Relaxed structures from a DFT study of interstitial H in amorphous In-Ga-Zn oxide (In:Ga:Zn = 2:1:1)

They can include metastable forms and reference structures, such as a clean host or a free molecule. Learned potentials proposed many of the starting structures, and made any amorphous part.

A periodic cell (Ga18In36O99Zn18), relaxed in r2SCAN:
171
Lattice="13.0015 0 0 0 13.0015 0 0 0 13.0015" pbc="T T T"
O 0.5 0.42 0.039
O 3.207 1.623 0.066
O 12.149 6.351 0.125
Zn 7.277 2.825 0.188
In 2.747 3.607 0.229
O 0.763 4.189 0.332
Ga 2.194 12.63 0.406
O 7.709 6.252 0.524
In 9.476 12.661 0.548
O 6.676 0.915 0.635
In 1.209 6.455 0.602
O 11.2 11.418 0.576
O 9.565 8.659 0.691
Ga 7.769 8.1 0.75
In 3.976 8.941 0.839
O 5.69 3.917 0.895
O 3.256 5.528 0.9
Ga 9.152 5.214 0.973
Zn 4.788 1.29 1.137
O 5.415 7.484 1.099
O 1.988 8.376 1.147
O 5.097 10.704 1.132
O 11.414 3.543 1.368
O 1.136 11.267 1.389
Ga 10.018 2.419 1.55
O 8.491 3.582 1.712
O 12.132 8.691 1.712
In 12.491 12.662 1.836
Ga 0.805 9.515 1.938
O 3.308 12.94 1.891
In 10.399 9.948 2.121
Zn 6.885 10.688 2.068
O 8.76 11.424 2.127
O 10.553 0.725 2.15
O 2.449 3.259 2.346
In 0.225 3.556 2.415
O 10.028 5.937 2.409
O 7.331 8.815 2.478
Zn 6.93 0.639 2.707
O 1.095 5.725 2.673
O 0.406 1.348 2.831
Ga 2.938 5.04 2.796
O 5.505 1.989 2.87
In 6.226 3.99 2.943
Zn 11.319 7.294 2.874
Zn 2.437 1.402 2.951
In 4.248 11.385 2.973
In 5.618 7.612 3.192
O 4.092 9.117 3.204
O 4.662 5.596 3.435
O 11.545 11.343 3.415
O 6.215 11.948 3.478
O 7.389 5.549 3.734
O 10.038 8.651 3.806
O 0.904 9.453 3.796
O 8.348 1.068 3.918
Ga 9.196 5.237 3.883
In 9.69 12.403 3.957
O 10.003 3.643 4.33
Zn 8.258 9.213 4.533
O 3.27 1.059 4.591
O 12.915 3.453 4.683
O 2.461 4.689 4.684
In 0.979 6.335 4.715
O 11.93 6.549 4.674
Zn 5.051 1.679 4.785
Ga 12.811 10.63 4.75
O 3.424 11.323 4.85
In 12.711 1.193 4.852
O 0.663 12.271 4.888
In 2.761 9.355 4.952
Ga 9.366 2.083 5.087
O 5.886 3.516 5.092
O 6.532 8.004 5.067
O 10.74 0.829 5.2
O 8.531 11.122 5.182
O 2.634 7.333 5.311
Zn 11.449 4.585 5.37
In 4.379 4.937 5.516
Zn 6.751 11.92 5.465
Ga 2.402 12.747 5.543
O 9.43 6.102 5.556
Zn 7.445 6.379 5.605
In 10.627 7.985 5.8
O 11.784 9.773 6.033
O 5.897 0.514 6.067
O 1.253 1.409 6.234
In 1.482 3.537 6.29
O 8.732 8.665 6.523
O 1.446 10.114 6.543
O 8.67 2.411 6.727
Zn 6.968 3.35 6.689
O 3.58 3.396 6.752
O 0.997 5.754 6.823
In 5.917 8.697 6.949
O 3.899 9.039 6.868
O 4.799 6.25 7.082
O 7.374 5.266 7.218
O 6.613 10.656 7.195
O 11.281 4.562 7.314
In 2.85 7.035 7.405
O 2.965 12.604 7.42
In 8.91 10.434 7.546
In 9.377 5.481 7.826
In 4.957 0.706 7.864
O 10.715 7.159 7.917
In 12.858 10.321 7.867
In 2.951 10.527 8.002
O 9.422 12.339 8.088
O 12.629 12.473 8.059
O 0.503 2.896 8.247
In 1.263 0.827 8.266
O 6.426 2.353 8.281
In 12.601 6.042 8.331
In 8.278 1.084 8.352
Ga 3.785 3.622 8.537
O 10.908 10.155 8.728
O 2.546 4.985 8.825
O 3.467 1.8 8.917
In 6.128 5.985 8.868
O 6.083 8.056 8.938
In 11.481 3.203 8.984
Ga 11.04 12.64 8.976
O 6.495 12.803 8.994
O 10.443 1.425 9.126
O 12.89 8.002 9.081
Ga 6.353 10.977 9.116
Ga 11.058 8.421 9.326
O 2.966 7.725 9.358
O 1.402 10.397 9.403
O 4.515 10.578 9.419
O 9.595 4.112 9.464
O 5.197 4.26 9.517
O 7.92 10.035 9.551
O 8.062 6.262 9.766
Zn 1.223 3.72 9.897
Ga 6.41 2.892 10.141
O 12.555 4.8 10.07
O 1.249 1.251 10.349
Zn 8.07 8.136 10.337
Zn 4.67 8.369 10.271
O 7.995 1.693 10.392
In 3.116 5.839 10.643
In 1.353 8.665 10.582
O 10.087 7.996 10.777
O 11.65 12.604 10.811
Ga 8.699 4.905 10.866
In 3.293 1.412 11.001
O 5.364 1.694 11.107
Zn 9.831 1.83 11.065
O 2.756 3.704 11.128
O 5.025 6.497 11.114
O 11.737 2.491 11.314
Ga 4.234 10.984 11.301
O 6.015 11.37 11.302
Ga 12.799 0.962 11.431
In 6.845 0.259 11.52
O 7.187 4.017 11.501
O 1.628 6.853 11.601
Zn 7.789 10.417 11.623
O 3.657 9.293 11.738
O 12.663 9.334 11.72
Zn 12.018 11.059 11.836
O 8.589 12.088 11.825
O 3.079 12.307 11.782
O 7.242 8.69 12.075
In 11.948 4.407 12.311
O 9.861 4.911 12.292
In 11.219 8.063 12.568
O 9.317 1.709 12.944
In 5.669 5.753 12.953

A periodic cell (Ga18HIn36O99Zn18, charge -1), relaxed in r2SCAN:
172
Lattice="13.0015 0 0 0 13.0015 0 0 0 13.0015" pbc="T T T"
O 0.405 0.448 0.037
O 3.095 1.676 0.082
O 12.066 6.356 0.082
Zn 7.237 2.941 0.214
In 2.785 3.679 0.224
O 0.764 4.21 0.299
H 5.416 12.967 0.319
Ga 2.051 12.594 0.412
O 7.863 6.288 0.463
In 9.435 12.73 0.482
In 1.101 6.416 0.593
O 11.161 11.439 0.565
O 7.591 1.067 0.674
Ga 7.79 8.137 0.74
In 3.82 8.567 0.736
O 9.554 8.741 0.678
O 5.688 4.024 0.842
O 4.417 10.564 0.803
Ga 9.301 5.212 0.938
O 3.139 5.616 0.977
O 5.452 7.363 1.059
Zn 4.612 1.078 1.155
O 1.849 8.3 1.193
O 0.983 11.252 1.347
Ga 10.126 2.404 1.421
O 11.411 3.679 1.377
O 8.617 3.564 1.551
O 12.088 8.674 1.721
In 12.398 12.713 1.826
Ga 0.741 9.526 1.944
O 3.086 12.916 1.941
In 10.422 9.985 2.131
O 8.876 11.48 2.106
O 10.51 0.779 2.258
O 2.425 3.291 2.347
In 0.205 3.581 2.412
O 10.002 5.977 2.445
O 7.285 8.808 2.441
Zn 7.011 0.711 2.539
O 5.485 1.978 2.704
O 0.98 5.703 2.711
O 0.335 1.391 2.833
Ga 2.861 5.073 2.822
Zn 7.253 10.688 2.769
In 4.18 11.285 2.766
In 6.096 4.022 2.905
Zn 11.296 7.312 2.921
Zn 2.35 1.435 2.964
O 4.121 9.063 3.141
In 5.635 7.569 3.168
O 6.059 12.068 3.24
O 11.546 11.362 3.448
O 4.607 5.591 3.464
O 7.324 5.547 3.695
O 10.038 8.666 3.832
O 0.89 9.467 3.791
Ga 9.141 5.274 3.896
In 9.692 12.465 3.914
O 8.221 1.021 4.037
O 9.91 3.674 4.381
O 3.234 1.135 4.593
Zn 5.074 1.585 4.631
O 12.883 3.454 4.707
O 2.421 4.681 4.709
In 0.925 6.327 4.736
O 11.878 6.553 4.725
Zn 8.286 9.082 4.659
O 8.255 11.061 4.733
O 3.43 11.333 4.708
Ga 12.84 10.657 4.771
In 12.678 1.201 4.867
In 2.778 9.366 4.901
O 0.679 12.305 4.851
O 5.859 3.452 5.031
Ga 9.303 2.08 5.103
O 6.552 7.993 5.078
O 10.7 0.842 5.229
O 2.576 7.353 5.267
Zn 11.413 4.562 5.359
In 4.343 4.84 5.528
Zn 6.745 11.972 5.495
Ga 2.429 12.739 5.481
O 9.333 6.171 5.56
Zn 7.322 6.298 5.616
In 10.646 8.009 5.842
O 5.847 0.519 6.026
O 11.806 9.788 6.047
O 1.216 1.416 6.249
In 1.458 3.526 6.32
O 1.459 10.166 6.496
O 8.791 8.76 6.583
Zn 6.921 3.289 6.664
O 8.631 2.385 6.757
O 3.558 3.342 6.8
O 0.991 5.758 6.82
O 3.915 9.036 6.767
In 5.939 8.806 6.942
O 4.778 6.189 7.043
O 7.342 5.199 7.212
O 6.718 10.721 7.192
O 11.268 4.587 7.294
In 2.863 7.034 7.344
O 2.986 12.612 7.358
In 4.919 0.724 7.835
In 9.354 5.482 7.795
In 8.905 10.395 7.795
O 10.701 7.174 7.936
In 12.871 10.32 7.87
In 2.972 10.53 7.967
O 12.612 12.479 7.997
O 9.416 12.35 8.058
In 1.274 0.809 8.267
O 6.398 2.344 8.292
O 0.527 2.906 8.286
In 12.6 6.104 8.302
In 8.232 1.072 8.402
Ga 3.751 3.604 8.593
O 2.549 5.004 8.814
In 6.095 5.971 8.844
O 10.905 10.162 8.773
O 6.131 8.022 8.853
Ga 11.044 12.668 8.935
O 3.473 1.777 8.971
In 11.5 3.235 8.96
O 6.449 12.827 8.973
O 10.413 1.447 9.092
O 12.9 8.069 9.056
Ga 6.279 11.025 9.196
O 2.936 7.732 9.285
O 4.571 10.384 9.254
O 9.579 4.094 9.419
Ga 11.079 8.427 9.367
O 1.407 10.428 9.356
O 5.193 4.246 9.533
O 7.847 10.036 9.623
O 8.059 6.257 9.738
Zn 1.197 3.792 9.924
O 12.554 4.924 10.022
Zn 4.63 8.524 10.096
Ga 6.387 2.875 10.16
O 1.28 1.094 10.344
Zn 8.026 8.117 10.344
O 7.949 1.699 10.47
In 3.115 5.904 10.617
In 1.407 8.737 10.595
Ga 8.726 4.909 10.823
O 10.058 8.004 10.782
O 11.647 12.611 10.751
In 3.277 1.336 11.049
Zn 9.842 1.81 10.969
O 5.047 6.555 11.021
O 11.961 2.607 11.071
O 2.747 3.762 11.12
O 5.35 1.747 11.202
O 5.91 11.361 11.265
Ga 12.774 0.977 11.397
O 7.172 4.096 11.499
O 1.639 6.902 11.616
In 6.749 0.27 11.745
O 3.548 9.218 11.651
O 12.642 9.365 11.682
Zn 7.722 10.423 11.661
Zn 11.997 11.101 11.845
O 8.513 12.087 11.782
O 2.994 12.265 11.847
Ga 4.263 10.936 11.97
O 7.199 8.68 12.075
In 11.98 4.407 12.234
O 9.901 4.853 12.221
In 11.202 8.116 12.566
In 5.917 5.771 12.739
O 10.204 1.545 12.775

A periodic cell (Ga18HIn36O99Zn18, charge -1), relaxed in HSE06:
172
Lattice="13.0015 0 0 0 13.0015 0 0 0 13.0015" pbc="T T T"
O 0.41 0.444 0.03
O 3.104 1.69 0.069
O 12.097 6.367 0.061
Zn 7.256 2.955 0.223
In 2.743 3.668 0.219
O 0.752 4.225 0.298
H 5.412 12.955 0.317
Ga 2.048 12.583 0.41
O 7.845 6.301 0.488
In 9.435 12.731 0.485
In 1.116 6.413 0.597
O 11.162 11.447 0.559
O 7.583 1.071 0.678
In 3.804 8.575 0.685
O 9.597 8.714 0.696
Ga 7.831 8.148 0.757
O 4.381 10.562 0.807
O 5.734 4.051 0.871
Ga 9.281 5.22 0.941
O 3.135 5.578 0.977
O 5.39 7.365 1.084
Zn 4.602 1.087 1.158
O 1.862 8.291 1.208
O 0.972 11.25 1.327
Ga 10.142 2.402 1.4
O 11.436 3.66 1.371
O 8.65 3.56 1.539
O 12.104 8.679 1.728
In 12.396 12.716 1.813
Ga 0.754 9.527 1.941
O 3.081 12.914 1.933
In 10.447 9.987 2.126
O 8.899 11.466 2.095
O 10.51 0.775 2.234
O 2.403 3.284 2.347
In 0.208 3.585 2.418
O 10.008 5.957 2.448
O 7.271 8.811 2.43
Zn 7.002 0.721 2.547
O 5.477 1.988 2.711
O 0.99 5.699 2.715
O 0.314 1.388 2.829
Ga 2.862 5.062 2.818
Zn 7.269 10.7 2.766
In 4.172 11.284 2.768
In 6.074 4.03 2.929
Zn 11.283 7.315 2.922
Zn 2.328 1.421 2.964
In 5.609 7.611 3.171
O 4.118 9.088 3.187
O 6.044 12.065 3.204
O 11.547 11.373 3.436
O 4.604 5.601 3.476
O 7.342 5.497 3.716
O 10.05 8.677 3.828
O 0.909 9.514 3.779
Ga 9.155 5.255 3.902
In 9.695 12.465 3.891
O 8.238 1.013 4.024
O 9.912 3.663 4.412
O 3.194 1.141 4.606
Zn 5.039 1.584 4.633
O 12.89 3.463 4.696
O 2.428 4.686 4.707
In 0.922 6.29 4.743
O 11.889 6.556 4.73
Zn 8.305 9.098 4.681
O 8.243 11.075 4.701
O 3.418 11.342 4.699
Ga 12.844 10.678 4.756
In 12.677 1.213 4.859
In 2.762 9.381 4.913
O 0.668 12.328 4.858
O 5.835 3.45 5.046
Ga 9.306 2.06 5.104
O 6.556 7.993 5.082
O 10.708 0.832 5.204
O 2.49 7.39 5.326
Zn 11.418 4.557 5.372
In 4.332 4.829 5.532
Zn 6.739 11.965 5.505
Ga 2.419 12.728 5.486
O 9.348 6.172 5.556
Zn 7.341 6.296 5.601
In 10.67 8.012 5.833
O 5.805 0.499 6.018
O 11.84 9.78 6.031
O 1.176 1.441 6.263
In 1.451 3.525 6.329
O 1.465 10.234 6.49
O 8.851 8.785 6.577
O 8.605 2.33 6.748
Zn 6.925 3.289 6.673
O 3.534 3.358 6.813
O 0.982 5.703 6.823
O 3.896 9.045 6.765
In 5.904 8.803 6.929
O 4.765 6.176 7.029
O 7.362 5.204 7.215
O 6.74 10.684 7.177
O 11.261 4.569 7.306
In 2.864 7.018 7.355
O 2.97 12.631 7.365
In 4.911 0.736 7.831
In 9.367 5.484 7.792
In 12.871 10.35 7.847
In 8.921 10.38 7.824
O 10.714 7.156 7.926
In 2.964 10.546 7.962
O 12.611 12.489 8.013
O 9.416 12.335 8.103
In 1.263 0.825 8.265
O 6.39 2.336 8.294
O 0.52 2.906 8.309
In 12.599 6.075 8.294
In 8.214 1.05 8.401
Ga 3.756 3.614 8.601
O 10.926 10.128 8.75
O 2.563 5.015 8.833
In 6.111 5.969 8.833
O 6.096 8.003 8.819
Ga 11.049 12.693 8.942
O 6.444 12.81 8.911
O 3.488 1.789 8.98
In 11.502 3.242 8.986
O 10.416 1.461 9.09
O 12.908 8.014 9.062
O 4.577 10.386 9.214
Ga 6.279 11.019 9.16
O 2.93 7.718 9.283
O 1.398 10.388 9.33
O 9.59 4.118 9.422
Ga 11.103 8.404 9.352
O 5.214 4.253 9.515
O 7.832 10.019 9.618
O 8.051 6.263 9.752
Zn 1.199 3.81 9.927
O 12.551 4.928 10.025
Zn 4.615 8.531 10.067
Ga 6.387 2.865 10.16
O 1.294 1.072 10.338
Zn 8.068 8.107 10.392
O 7.937 1.669 10.451
In 3.129 5.905 10.629
In 1.389 8.71 10.568
O 11.658 12.619 10.748
Ga 8.724 4.91 10.824
O 10.089 8.011 10.778
In 3.281 1.334 11.047
Zn 9.824 1.781 10.96
O 11.978 2.615 11.086
O 2.745 3.777 11.126
O 5.046 6.537 11.057
O 5.351 1.731 11.19
O 5.896 11.382 11.247
Ga 12.787 0.983 11.392
O 7.19 4.071 11.49
O 1.688 6.926 11.639
O 3.569 9.238 11.633
Zn 7.687 10.439 11.639
O 12.648 9.365 11.67
In 6.742 0.276 11.774
Zn 12.01 11.107 11.85
O 8.491 12.095 11.809
O 2.998 12.275 11.852
Ga 4.266 10.951 11.976
O 7.232 8.688 12.103
In 11.971 4.414 12.246
O 9.9 4.893 12.226
In 11.227 8.115 12.558
O 10.188 1.54 12.762
In 5.899 5.793 12.781

A periodic cell (Ga18HIn36O99Zn18, charge +1), relaxed in r2SCAN:
172
Lattice="13.0015 0 0 0 13.0015 0 0 0 13.0015" pbc="T T T"
O 0.538 0.392 0.002
Zn 7.53 2.852 0.034
O 12.087 6.33 0.039
O 3.324 1.659 0.088
Ga 2.355 0.005 0.226
In 2.677 3.643 0.208
O 0.696 4.145 0.299
O 6.804 1.009 0.531
O 7.767 6.279 0.491
O 11.226 11.46 0.532
In 9.498 12.7 0.452
In 1.114 6.373 0.562
Ga 7.758 8.137 0.719
O 9.535 8.743 0.66
O 4.345 10.71 0.72
O 5.705 3.905 0.802
In 3.818 8.68 0.751
Zn 5.085 1.925 0.85
O 3.153 5.542 0.931
Ga 9.206 5.232 0.966
O 5.392 7.383 1.031
O 1.861 8.241 1.21
O 11.373 3.617 1.377
Ga 10.024 2.451 1.547
O 0.859 11.072 1.613
O 8.486 3.609 1.685
O 12.037 8.592 1.734
In 12.444 12.712 1.815
H 1.657 11.528 1.994
O 2.749 12.716 1.973
O 10.531 0.755 2.113
Ga 0.695 9.286 2.091
In 10.415 9.96 2.123
O 8.878 11.484 2.056
O 2.4 3.245 2.31
In 0.171 3.57 2.437
O 10 5.961 2.432
O 7.268 8.808 2.415
Zn 6.916 0.704 2.568
O 0.986 5.687 2.679
Zn 7.263 10.677 2.747
In 4.199 11.337 2.734
O 0.33 1.367 2.829
O 5.512 2.069 2.786
Ga 2.881 5.037 2.783
Zn 2.394 1.409 2.94
In 6.249 4.042 2.894
Zn 11.273 7.274 2.964
In 5.616 7.581 3.141
O 4.117 9.114 3.071
O 6.067 12.056 3.222
O 4.647 5.577 3.392
O 11.524 11.343 3.435
O 7.362 5.611 3.706
O 10.038 8.666 3.846
O 8.304 1.082 3.872
Ga 9.168 5.291 3.915
O 0.827 9.289 3.924
In 9.688 12.45 3.879
O 9.958 3.685 4.343
O 3.306 1.059 4.53
O 2.432 4.699 4.649
Zn 5.074 1.698 4.705
O 12.889 3.418 4.701
In 0.978 6.398 4.698
O 11.915 6.547 4.732
Zn 8.292 9.08 4.663
O 8.239 11.065 4.696
O 3.421 11.319 4.673
Ga 12.794 10.623 4.771
In 12.703 1.156 4.868
In 2.81 9.371 4.926
O 0.687 12.239 4.85
Ga 9.331 2.094 5.047
O 5.913 3.524 5.051
O 6.551 8.006 5.057
O 10.706 0.832 5.161
O 2.709 7.333 5.206
Zn 11.454 4.579 5.358
In 4.365 4.917 5.46
Zn 6.736 11.943 5.497
Ga 2.449 12.728 5.472
O 9.365 6.182 5.572
Zn 7.345 6.32 5.618
In 10.661 8.008 5.862
O 5.897 0.523 6.015
O 11.779 9.812 6.087
O 1.296 1.38 6.182
In 1.476 3.531 6.249
O 8.779 8.766 6.598
O 1.498 10.086 6.556
O 8.663 2.393 6.701
Zn 6.962 3.337 6.667
O 3.576 3.369 6.679
O 1.042 5.816 6.799
O 3.962 9.061 6.797
In 5.988 8.797 6.932
O 4.778 6.181 7.059
O 7.373 5.233 7.223
O 6.714 10.736 7.22
O 11.296 4.606 7.291
In 2.884 7.086 7.314
O 3.019 12.582 7.357
In 4.97 0.683 7.823
In 9.383 5.518 7.806
In 8.96 10.384 7.825
O 10.745 7.181 7.936
In 12.899 10.316 7.888
In 2.99 10.515 8.025
O 12.663 12.484 8.023
O 9.456 12.346 8.055
In 1.312 0.824 8.219
O 0.503 2.877 8.175
In 8.297 1.09 8.335
O 6.427 2.326 8.253
In 12.656 6.059 8.322
Ga 3.806 3.633 8.45
O 3.49 1.804 8.847
O 2.519 4.91 8.818
In 6.112 6.005 8.843
O 10.95 10.156 8.819
In 11.499 3.218 8.912
O 6.134 8.062 8.868
Ga 11.082 12.671 8.94
O 10.456 1.442 9.075
O 12.927 8.001 9.11
O 6.48 12.818 9.053
Ga 6.3 10.986 9.179
O 2.956 7.698 9.281
O 9.619 4.124 9.433
Ga 11.115 8.402 9.383
O 1.408 10.408 9.403
O 4.561 10.436 9.381
O 5.202 4.253 9.465
O 7.881 10.054 9.638
O 8.076 6.284 9.719
Zn 1.239 3.668 9.868
O 12.58 4.777 10.032
Ga 6.427 2.927 10.095
Zn 4.631 8.491 10.123
O 1.28 1.323 10.32
Zn 8.039 8.133 10.349
O 8.008 1.747 10.369
In 3.13 5.852 10.574
In 1.416 8.689 10.613
Ga 8.737 4.952 10.814
O 10.065 7.979 10.779
O 11.685 12.612 10.771
In 3.359 1.489 10.916
Zn 9.863 1.873 10.997
O 5.052 6.519 11.009
O 2.788 3.686 11.137
O 5.399 1.789 11.153
O 11.763 2.478 11.272
O 5.97 11.365 11.338
In 6.832 0.261 11.429
Ga 12.829 0.962 11.386
O 7.196 4.096 11.455
O 1.663 6.834 11.595
O 3.517 9.224 11.648
O 12.66 9.319 11.719
Zn 7.764 10.437 11.686
O 3.124 12.414 11.664
Ga 4.251 10.947 11.83
Zn 12.032 11.053 11.79
O 8.588 12.113 11.751
O 7.196 8.699 12.061
In 11.924 4.391 12.236
O 9.844 4.861 12.269
In 11.187 8.079 12.567
In 5.815 5.728 12.779
O 9.391 1.775 12.89

A periodic cell (Ga18HIn36O99Zn18, charge +1), relaxed in HSE06:
172
Lattice="13.0015 0 0 0 13.0015 0 0 0 13.0015" pbc="T T T"
O 0.538 0.409 0.002
Zn 7.537 2.859 0.039
O 12.111 6.339 0.019
O 3.327 1.679 0.084
Ga 2.352 0.033 0.229
In 2.646 3.64 0.204
O 0.688 4.161 0.295
In 9.52 12.681 0.441
O 6.788 1.036 0.522
O 7.755 6.287 0.517
O 11.241 11.46 0.524
In 1.122 6.373 0.568
Ga 7.801 8.142 0.737
In 3.801 8.678 0.732
O 9.575 8.717 0.679
O 4.33 10.692 0.736
O 5.727 3.934 0.826
Zn 5.084 1.962 0.86
O 3.144 5.515 0.936
Ga 9.193 5.232 0.97
O 5.337 7.379 1.062
O 1.863 8.239 1.217
O 11.396 3.598 1.37
Ga 10.043 2.439 1.511
O 0.86 11.084 1.593
O 8.522 3.594 1.66
O 12.05 8.595 1.743
In 12.445 12.715 1.81
H 1.656 11.538 1.965
O 8.905 11.469 2.039
O 2.753 12.716 1.965
O 10.538 0.746 2.088
Ga 0.701 9.301 2.084
In 10.436 9.956 2.128
O 2.384 3.24 2.305
In 0.175 3.569 2.437
O 10.005 5.94 2.436
O 7.252 8.813 2.403
Zn 6.9 0.714 2.565
O 0.992 5.677 2.683
Zn 7.278 10.691 2.735
In 4.187 11.329 2.74
O 0.315 1.368 2.826
O 5.506 2.086 2.797
Ga 2.881 5.028 2.782
Zn 2.378 1.4 2.947
In 6.215 4.056 2.92
Zn 11.261 7.274 2.967
In 5.6 7.618 3.149
O 4.105 9.121 3.102
O 6.051 12.053 3.176
O 4.642 5.592 3.41
O 11.525 11.351 3.425
O 7.375 5.568 3.721
O 8.319 1.076 3.843
O 10.046 8.672 3.845
Ga 9.177 5.276 3.921
O 0.844 9.344 3.906
In 9.691 12.452 3.851
O 9.954 3.678 4.377
O 3.266 1.074 4.554
O 2.44 4.697 4.648
Zn 5.047 1.69 4.71
O 12.898 3.428 4.693
In 0.973 6.346 4.71
O 11.926 6.551 4.739
Zn 8.312 9.106 4.695
O 8.229 11.084 4.662
O 3.412 11.323 4.668
Ga 12.805 10.646 4.765
O 0.677 12.269 4.847
In 12.7 1.171 4.859
In 2.785 9.382 4.933
Ga 9.329 2.074 5.039
O 10.712 0.824 5.133
O 5.888 3.522 5.069
O 6.556 8.013 5.068
O 2.626 7.361 5.258
Zn 11.455 4.571 5.369
In 4.355 4.906 5.468
Zn 6.732 11.933 5.511
Ga 2.437 12.718 5.478
O 9.378 6.188 5.567
Zn 7.364 6.326 5.61
In 10.685 8.013 5.856
O 5.858 0.501 6.013
O 11.811 9.806 6.073
O 1.254 1.399 6.2
In 1.471 3.524 6.259
O 1.494 10.175 6.538
O 8.845 8.792 6.595
O 8.631 2.329 6.683
Zn 6.968 3.336 6.672
O 3.551 3.389 6.699
O 1.037 5.754 6.806
O 3.924 9.064 6.794
In 5.934 8.791 6.923
O 4.774 6.179 7.041
O 7.394 5.237 7.224
O 6.729 10.697 7.199
O 11.289 4.589 7.3
In 2.885 7.063 7.326
O 3.004 12.604 7.365
In 4.966 0.695 7.824
In 9.395 5.521 7.803
O 10.76 7.162 7.928
In 12.896 10.349 7.867
In 8.978 10.366 7.86
In 2.978 10.536 8.014
O 12.662 12.494 8.043
O 9.456 12.329 8.099
In 1.304 0.837 8.22
O 0.503 2.879 8.205
In 8.283 1.067 8.334
O 6.426 2.317 8.252
In 12.653 6.029 8.313
Ga 3.811 3.641 8.464
O 2.543 4.927 8.844
In 6.13 6.004 8.832
O 6.103 8.041 8.836
O 10.971 10.119 8.801
O 3.504 1.815 8.855
In 11.503 3.224 8.929
Ga 11.084 12.698 8.947
O 6.475 12.804 9.013
O 10.456 1.457 9.067
O 12.937 7.94 9.121
Ga 6.298 10.981 9.135
O 2.953 7.683 9.28
O 4.57 10.428 9.325
O 9.629 4.143 9.43
O 5.23 4.259 9.444
Ga 11.142 8.376 9.373
O 1.4 10.367 9.374
O 7.859 10.037 9.634
O 8.072 6.287 9.733
Zn 1.244 3.694 9.869
O 12.576 4.78 10.034
Ga 6.432 2.916 10.088
Zn 4.617 8.506 10.098
O 1.294 1.286 10.319
O 8.003 1.716 10.353
Zn 8.079 8.122 10.392
In 3.145 5.861 10.592
In 1.405 8.665 10.591
Ga 8.738 4.947 10.813
O 10.095 7.983 10.777
O 11.686 12.623 10.773
In 3.36 1.495 10.915
Zn 9.862 1.858 10.986
O 5.053 6.497 11.042
O 5.397 1.776 11.13
O 2.784 3.685 11.142
O 11.771 2.487 11.268
O 5.941 11.391 11.33
In 6.826 0.268 11.446
Ga 12.834 0.972 11.382
O 7.218 4.065 11.444
O 1.704 6.854 11.619
O 3.531 9.243 11.64
O 12.662 9.315 11.699
Zn 7.71 10.447 11.669
O 3.129 12.429 11.685
Zn 12.048 11.056 11.787
O 8.554 12.11 11.781
Ga 4.244 10.961 11.863
O 7.226 8.694 12.087
In 11.917 4.398 12.243
O 9.846 4.888 12.272
In 11.208 8.079 12.561
In 5.802 5.754 12.818
O 9.406 1.742 12.874
